Relaxed structures: Cmcm TiSi2(010) on P-3m1 SrMg2N2(10-11)

4 cells of TiSi2(010) on 2 of SrMg2N2(10-11), with [001] along [1-210]; the film is strained by +1.1% and +0.2% in the plane and −0.2% along its normal. The learned potential PET-MAD placed the film on the substrate, for up to three pairs of terminations. DFT then relaxed up to 6 Å on each side of the interface, with the rest of the substrate held and the rest of the film rigid, and the same atoms of each slab alone.

The interface (28 Mg, 28 N, 32 Si, 14 Sr and 16 Ti atoms), relaxed in r2SCAN+rVV10:
118
Lattice="3.6027 0 0 0 14.1214 0 0 0 44.8" pbc="T T F"
Mg 3.599 2.776 6.785
Mg 1.798 9.836 6.785
Sr 0.003 5.916 7.247
Sr 1.804 12.977 7.247
N 1.799 3.717 7.292
N 3.6 10.777 7.292
N 3.601 0.815 7.696
N 1.8 7.876 7.696
Mg 1.798 1.743 8.376
Mg 3.599 8.803 8.376
Mg 1.8 4.224 9.371
Mg 3.602 11.285 9.371
N 3.602 5.171 10.062
N 1.801 12.232 10.062
Sr 0 0.129 10.252
Sr 1.801 7.19 10.252
N 1.801 2.227 10.431
N 0 9.288 10.431
Mg 3.602 3.183 11.069
Mg 1.8 10.244 11.069
Mg 0 5.589 12.203
Mg 1.801 12.649 12.203
N 1.801 6.551 12.888
N 0 13.612 12.888
Sr 1.801 1.546 13.035
Sr 0 8.607 13.035
N 0 3.601 13.182
N 1.801 10.662 13.182
Mg 1.801 4.564 13.867
Mg 0 11.625 13.867
Mg 1.801 6.967 15.002
Mg 0 14.028 15.002
N 1.801 0.87 15.687
N 0 7.93 15.687
Sr 0 2.925 15.834
Sr 1.801 9.985 15.834
N 1.801 4.98 15.981
N 0 12.041 15.981
Mg 0 5.943 16.666
Mg 1.801 13.004 16.666
Mg 1.801 1.285 17.801
Mg 0 8.346 17.801
N 0 2.248 18.486
N 1.801 9.309 18.486
Sr 1.801 4.303 18.633
Sr 0 11.364 18.633
N 0 6.359 18.78
N 1.801 13.419 18.78
Mg 0 0.261 19.465
Mg 1.801 7.322 19.465
Mg 3.536 2.666 20.607
Mg 1.868 9.727 20.607
N 1.756 3.65 21.32
N 0.046 10.711 21.32
Sr 0.004 5.704 21.414
Sr 1.798 12.765 21.414
N 3.516 0.657 21.539
N 1.888 7.718 21.539
Mg 1.686 1.593 22.241
Mg 0.116 8.654 22.24
Mg 1.69 3.999 23.432
Mg 0.113 11.06 23.432
N 1.552 1.989 24.269
Sr 2.086 7.032 24.285
N 0.251 9.05 24.269
Sr 3.319 14.093 24.285
N 0.111 4.92 24.39
N 1.691 11.98 24.391
Mg 3.361 2.828 24.92
Mg 2.044 9.888 24.92
Ti 0.606 5.114 26.427
Ti 1.197 12.174 26.427
Ti 1.145 1.545 26.845
Ti 0.659 8.606 26.846
Si 2.499 6.84 27.18
Si 2.907 13.901 27.18
Si 2.725 3.36 27.385
Si 2.682 10.421 27.385
Si 0.777 6.813 28.779
Si 1.027 13.874 28.778
Si 0.921 3.308 28.912
Si 0.882 10.368 28.912
Ti 2.761 1.526 29.481
Ti 2.671 5.076 29.494
Ti 2.645 8.587 29.481
Ti 2.736 12.137 29.493
Si 0.925 1.535 31.44
Si 0.879 8.596 31.44
Si 2.706 3.303 31.473
Si 0.885 5.071 31.459
Si 2.679 6.833 31.468
Si 2.7 10.364 31.473
Si 0.918 12.132 31.459
Si 2.727 13.894 31.468
Ti 0.902 3.302 33.433
Ti 0.902 6.832 33.433
Ti 0.902 10.362 33.433
Ti 0.902 13.893 33.433
Si 2.702 1.536 34.047
Si 2.702 5.067 34.047
Si 2.702 8.597 34.047
Si 2.702 12.127 34.047
Si 0.899 1.535 35.653
Si 0.899 5.065 35.653
Si 0.899 8.596 35.653
Si 0.899 12.126 35.653
Ti 2.701 3.299 36.14
Ti 2.701 6.83 36.14
Ti 2.701 10.36 36.14
Ti 2.701 13.89 36.14
Si 0.898 3.299 38.146
Si 0.898 6.83 38.146
Si 0.898 10.36 38.146
Si 0.898 13.891 38.146
Si 2.701 1.538 38.167
Si 2.701 5.069 38.167
Si 2.701 8.599 38.167
Si 2.701 12.129 38.167

The strained slab of Cmcm TiSi2(010) alone (32 Si and 16 Ti atoms), relaxed in r2SCAN+rVV10:
48
Lattice="3.6027 0 0 0 14.1214 0 0 0 25.6" pbc="T T F"
Ti 0.902 1.554 7.127
Ti 0.902 5.084 7.128
Ti 0.902 8.615 7.127
Ti 0.902 12.145 7.127
Si 2.704 3.319 7.294
Si 2.704 6.85 7.295
Si 2.704 10.38 7.295
Si 2.704 13.91 7.295
Si 0.902 3.319 9.03
Si 0.902 6.85 9.031
Si 0.902 10.38 9.03
Si 0.902 13.911 9.031
Ti 2.704 1.554 9.722
Ti 2.704 5.085 9.722
Ti 2.704 8.615 9.722
Ti 2.704 12.145 9.722
Si 0.902 1.555 11.684
Si 2.704 3.319 11.716
Si 0.902 5.085 11.684
Si 2.704 6.85 11.716
Si 0.902 8.616 11.684
Si 2.704 10.38 11.716
Si 0.902 12.146 11.684
Si 2.704 13.911 11.716
Ti 0.902 3.32 13.679
Ti 0.902 6.851 13.679
Ti 0.902 10.381 13.679
Ti 0.902 13.911 13.679
Si 2.703 1.555 14.293
Si 2.703 5.085 14.293
Si 2.703 8.616 14.293
Si 2.703 12.146 14.293
Si 0.899 1.554 15.899
Si 0.899 5.084 15.899
Si 0.899 8.614 15.899
Si 0.899 12.145 15.899
Ti 2.702 3.318 16.386
Ti 2.702 6.848 16.386
Ti 2.702 10.379 16.386
Ti 2.702 13.909 16.386
Si 2.702 1.557 18.412
Si 0.898 3.318 18.392
Si 2.702 5.087 18.412
Si 0.898 6.848 18.392
Si 2.702 8.618 18.412
Si 0.898 10.379 18.392
Si 2.702 12.148 18.412
Si 0.898 13.909 18.392

The interface (28 Mg, 28 N, 32 Si, 14 Sr and 16 Ti atoms), relaxed in r2SCAN+rVV10:
118
Lattice="3.6027 0 0 0 14.1214 0 0 0 46.08" pbc="T T F"
Mg 3.599 2.776 7.001
Mg 1.798 9.836 7.001
N 1.799 3.717 7.508
Sr 0.003 5.916 7.463
N 3.6 10.777 7.508
Sr 1.804 12.977 7.463
N 3.601 0.815 7.912
N 1.8 7.876 7.912
Mg 1.798 1.743 8.592
Mg 3.599 8.803 8.592
Mg 1.8 4.224 9.587
Mg 3.602 11.285 9.587
N 3.602 5.171 10.278
N 1.801 12.232 10.278
Sr 0 0.129 10.468
Sr 1.801 7.19 10.468
N 1.801 2.227 10.647
N 0 9.288 10.647
Mg 3.602 3.183 11.285
Mg 1.8 10.244 11.285
Mg 0 5.589 12.419
Mg 1.801 12.649 12.419
N 1.801 6.551 13.104
N 0 13.612 13.104
Sr 1.801 1.546 13.251
Sr 0 8.607 13.251
N 0 3.601 13.398
N 1.801 10.662 13.398
Mg 1.801 4.564 14.083
Mg 0 11.625 14.083
Mg 1.801 6.967 15.218
Mg 0 14.028 15.218
N 1.801 0.87 15.903
N 0 7.93 15.903
Sr 0 2.925 16.05
Sr 1.801 9.985 16.05
N 1.801 4.98 16.197
N 0 12.041 16.197
Mg 0 5.943 16.882
Mg 1.801 13.004 16.882
Mg 1.801 1.285 18.017
Mg 0 8.346 18.017
N 0 2.248 18.702
N 1.801 9.309 18.702
Sr 1.801 4.303 18.849
Sr 0 11.364 18.849
N 0 6.359 18.996
N 1.801 13.419 18.996
Mg 0 0.261 19.681
Mg 1.801 7.322 19.681
Mg 0.001 2.672 20.788
Mg 1.802 9.726 20.854
N 1.802 3.542 21.416
Sr 0 5.778 21.586
N 0.001 10.747 21.559
Sr 1.802 12.732 21.696
N 1.802 7.745 21.765
N 0.001 0.652 21.864
Mg 1.802 1.614 22.443
Mg 0.001 8.653 22.526
Mg 1.802 4.084 23.391
Mg 0.001 11.08 23.719
N 0.001 5.065 23.97
N 0.001 9.144 24.519
N 1.803 12.065 24.489
Sr 0.001 0.144 24.614
N 1.803 2.179 24.634
Sr 1.802 6.827 24.689
Mg 0.001 3.56 25.31
Mg 1.803 9.748 25.28
Si 1.803 12.237 26.302
Si 1.803 1.961 26.446
Si 1.803 4.519 27.36
Si 1.804 8.153 27.606
Ti 0.003 9.934 27.841
Ti 0.003 13.582 27.877
Ti 0.002 6.352 27.997
Ti 0.002 2.879 28.065
Si 1.804 9.977 29.807
Si 0.003 11.753 29.77
Si 1.804 13.498 29.794
Si 0.003 1.093 29.907
Si 1.804 2.881 29.937
Si 1.804 6.417 29.91
Si 0.003 8.205 29.863
Si 0.003 4.649 29.951
Ti 1.804 11.73 31.837
Ti 1.804 1.113 31.903
Ti 1.804 4.663 31.921
Ti 1.804 8.206 31.866
Si 0.002 2.898 32.464
Si 0.002 6.428 32.464
Si 0.002 9.959 32.464
Si 0.002 13.489 32.464
Si 1.805 2.896 34.025
Si 1.805 6.426 34.025
Si 1.805 9.957 34.025
Si 1.805 13.487 34.025
Ti 0.005 1.13 34.596
Ti 0.005 4.661 34.596
Ti 0.005 8.191 34.596
Ti 0.005 11.721 34.596
Si 1.808 1.13 36.59
Si 0.008 2.898 36.617
Si 1.808 4.661 36.59
Si 0.008 6.428 36.617
Si 1.808 8.191 36.59
Si 0.008 9.959 36.617
Si 1.808 11.721 36.59
Si 0.008 13.489 36.617
Ti 1.807 2.891 38.565
Ti 1.807 6.421 38.565
Ti 1.807 9.951 38.565
Ti 1.807 13.482 38.565
Si 0.006 1.125 39.131
Si 0.006 4.655 39.131
Si 0.006 8.186 39.131
Si 0.006 11.716 39.131

The strained slab of Cmcm TiSi2(010) alone (32 Si and 16 Ti atoms), relaxed in r2SCAN+rVV10:
48
Lattice="3.6027 0 0 0 14.1214 0 0 0 25.6" pbc="T T F"
Si 1.806 1.166 7.006
Si 1.806 4.696 7.006
Si 1.806 8.226 7.006
Si 1.806 11.757 7.006
Ti 0.004 2.931 7.468
Ti 0.004 6.461 7.468
Ti 0.004 9.992 7.468
Ti 0.004 13.522 7.468
Si 0.004 1.166 9.437
Si 1.806 2.931 9.426
Si 0.004 4.696 9.437
Si 1.806 6.461 9.426
Si 0.004 8.227 9.437
Si 1.806 9.992 9.426
Si 0.004 11.757 9.437
Si 1.806 13.522 9.426
Ti 1.806 1.166 11.422
Ti 1.806 4.696 11.422
Ti 1.806 8.226 11.422
Ti 1.806 11.757 11.422
Si 0.004 2.931 12.025
Si 0.004 6.462 12.025
Si 0.004 9.992 12.025
Si 0.004 13.522 12.025
Si 1.807 2.929 13.586
Si 1.807 6.46 13.586
Si 1.807 9.99 13.586
Si 1.807 13.521 13.586
Ti 0.006 1.164 14.157
Ti 0.006 4.694 14.157
Ti 0.006 8.224 14.157
Ti 0.006 11.755 14.157
Si 1.81 1.164 16.15
Si 1.81 4.694 16.15
Si 1.81 8.224 16.15
Si 1.81 11.755 16.15
Si 0.009 2.931 16.177
Si 0.009 6.462 16.177
Si 0.009 9.992 16.177
Si 0.009 13.522 16.177
Ti 1.809 2.924 18.125
Ti 1.809 6.455 18.125
Ti 1.809 9.985 18.125
Ti 1.809 13.515 18.125
Si 0.008 1.158 18.691
Si 0.008 4.689 18.691
Si 0.008 8.219 18.691
Si 0.008 11.749 18.691

The interface (28 Mg, 28 N, 32 Si, 14 Sr and 16 Ti atoms), relaxed in r2SCAN+rVV10:
118
Lattice="3.6027 0 0 0 14.1214 0 0 0 46.08" pbc="T T F"
Mg 3.599 2.776 7.035
Mg 1.798 9.836 7.035
N 1.799 3.717 7.542
Sr 0.003 5.916 7.496
N 3.6 10.777 7.542
Sr 1.804 12.977 7.496
N 3.601 0.815 7.946
N 1.8 7.876 7.946
Mg 1.798 1.743 8.626
Mg 3.599 8.803 8.626
Mg 1.8 4.224 9.621
Mg 3.602 11.285 9.621
N 3.602 5.171 10.311
N 1.801 12.232 10.311
Sr 0 0.129 10.501
Sr 1.801 7.19 10.501
N 1.801 2.227 10.68
N 0 9.288 10.68
Mg 3.602 3.183 11.319
Mg 1.8 10.244 11.319
Mg 0 5.589 12.453
Mg 1.801 12.649 12.453
N 1.801 6.551 13.138
N 0 13.612 13.138
Sr 1.801 1.546 13.285
Sr 0 8.607 13.285
N 0 3.601 13.432
N 1.801 10.662 13.432
Mg 1.801 4.564 14.117
Mg 0 11.625 14.117
Mg 1.801 6.967 15.252
Mg 0 14.028 15.252
N 1.801 0.87 15.937
N 0 7.93 15.937
Sr 0 2.925 16.084
Sr 1.801 9.985 16.084
N 1.801 4.98 16.231
N 0 12.041 16.231
Mg 0 5.943 16.916
Mg 1.801 13.004 16.916
Mg 1.801 1.285 18.051
Mg 0 8.346 18.051
N 0 2.248 18.736
N 1.801 9.309 18.736
Sr 1.801 4.303 18.883
Sr 0 11.364 18.883
N 0 6.359 19.029
N 1.801 13.419 19.029
Mg 0 0.261 19.715
Mg 1.801 7.322 19.715
Mg 0 2.665 20.854
Mg 1.801 9.715 20.869
N 1.802 3.605 21.49
N 0 10.679 21.503
Sr 3.602 5.739 21.694
Sr 1.802 12.772 21.682
N 0.001 0.662 21.831
N 1.801 7.73 21.827
Mg 1.802 1.586 22.522
Mg 0 8.635 22.561
Mg 1.801 4.079 23.542
Mg 0 11.117 23.573
N 3.602 5.002 24.17
N 1.802 12.073 24.19
N 1.8 2.12 24.574
N 0.001 9.21 24.59
Sr 0.005 14.037 24.713
Sr 1.799 6.943 24.861
Mg 3.602 3.078 25.192
Mg 1.802 10.137 25.273
Si 1.793 1.611 27.738
Si 1.793 12.199 27.745
Si 3.595 6.872 27.784
Si 3.595 10.435 27.808
Si 3.594 3.363 27.899
Si 1.794 5.119 27.855
Si 1.794 8.636 27.862
Si 3.594 13.965 27.87
Ti 3.594 1.593 29.89
Ti 3.595 5.121 29.886
Ti 3.595 8.662 29.858
Ti 3.594 12.192 29.868
Si 1.793 3.349 30.402
Si 1.794 6.889 30.384
Si 1.793 10.432 30.377
Si 1.793 13.956 30.379
Si 3.595 3.355 32.011
Si 3.595 6.889 32
Si 3.595 10.421 31.996
Si 3.595 13.947 31.993
Ti 1.794 1.593 32.607
Ti 1.794 5.123 32.607
Ti 1.794 8.653 32.607
Ti 1.794 12.184 32.607
Si 3.595 1.594 34.585
Si 1.791 3.36 34.597
Si 3.595 5.124 34.585
Si 1.791 6.89 34.597
Si 3.595 8.655 34.585
Si 1.791 10.421 34.597
Si 3.595 12.185 34.585
Si 1.791 13.951 34.597
Ti 3.594 3.356 36.547
Ti 3.594 6.886 36.547
Ti 3.594 10.417 36.547
Ti 3.594 13.947 36.547
Si 1.792 1.591 37.202
Si 1.792 5.121 37.202
Si 1.792 8.651 37.202
Si 1.792 12.182 37.202
Si 3.591 1.591 38.92
Si 3.591 5.121 38.92
Si 3.591 8.652 38.92
Si 3.591 12.182 38.92
Ti 1.79 3.356 39.107
Ti 1.79 6.886 39.107
Ti 1.79 10.417 39.107
Ti 1.79 13.947 39.107

The strained slab of Cmcm TiSi2(010) alone (32 Si and 16 Ti atoms), relaxed in r2SCAN+rVV10:
48
Lattice="3.6027 0 0 0 14.1214 0 0 0 25.6" pbc="T T F"
Si 1.794 1.575 7.148
Si 3.596 3.34 7.088
Si 1.794 5.106 7.148
Si 3.596 6.871 7.088
Si 1.794 8.636 7.148
Si 3.596 10.401 7.087
Si 1.794 12.166 7.148
Si 3.596 13.931 7.088
Ti 3.596 1.575 9.204
Ti 3.596 5.105 9.204
Ti 3.596 8.636 9.204
Ti 3.596 12.166 9.204
Si 1.794 3.34 9.666
Si 1.794 6.871 9.665
Si 1.794 10.401 9.665
Si 1.794 13.931 9.665
Si 3.596 3.34 11.3
Si 3.596 6.87 11.3
Si 3.596 10.401 11.3
Si 3.596 13.931 11.3
Ti 1.795 1.575 11.915
Ti 1.795 5.105 11.915
Ti 1.795 8.636 11.915
Ti 1.795 12.166 11.915
Si 3.596 1.576 13.893
Si 1.792 3.342 13.905
Si 3.596 5.107 13.893
Si 1.792 6.872 13.905
Si 3.596 8.637 13.893
Si 1.792 10.403 13.905
Si 3.596 12.167 13.893
Si 1.792 13.933 13.905
Ti 3.595 3.338 15.855
Ti 3.595 6.869 15.855
Ti 3.595 10.399 15.855
Ti 3.595 13.929 15.855
Si 1.793 1.573 16.51
Si 1.793 5.103 16.51
Si 1.793 8.634 16.51
Si 1.793 12.164 16.51
Si 3.592 1.573 18.228
Si 3.592 5.104 18.228
Si 3.592 8.634 18.228
Si 3.592 12.164 18.228
Ti 1.791 3.338 18.415
Ti 1.791 6.869 18.415
Ti 1.791 10.399 18.415
Ti 1.791 13.929 18.415
